Relaxed point defects in Mg2InSc7TiTe14Se2 (R3m)

Each is one defect in a periodic cell, named by the atoms that it adds and removes. Nearby atoms may have rearranged, and its site needn't be the most stable one. Unless it was free, the lattice is the bulk crystal's, which may come from another functional.

One interstitial Cu atom (CuInMg2Sc7Se2Te14Ti, net moment 0.9 μB), relaxed in r2SCAN+rVV10 with the lattice free:
28
Lattice="4.1846 7.2479 0 4.1846 -7.2479 0 0 19.3276 -13.6306" pbc="T T T"
Te 4.185 16.961 -12.342
Te 2.109 20.594 -12.086
Te 6.262 20.594 -12.086
Te 4.185 24.19 -12.086
Cu 4.185 12.129 -11.163
Ti 4.185 21.793 -10.696
In 4.185 16.961 -9.568
Te 1.877 15.628 -8.765
Te 6.493 15.628 -8.765
Te 4.185 19.625 -8.765
Te 4.185 12.129 -8.584
Sc 4.185 9.714 -6.942
Sc 2.094 13.336 -6.942
Sc 6.276 13.336 -6.942
Se 4.185 7.297 -5.611
Te 2.153 10.956 -5.302
Te 6.217 10.956 -5.302
Te 4.185 14.475 -5.302
Mg 4.185 2.465 -4.136
Sc 4.185 12.129 -3.517
Mg 4.185 7.297 -3.046
Te 2.029 6.052 -1.823
Te 6.341 6.052 -1.823
Te 4.185 9.786 -1.823
Se 4.185 2.465 -1.603
Sc 4.185 0.181 -0.181
Sc 2.207 3.607 -0.181
Sc 6.163 3.607 -0.181
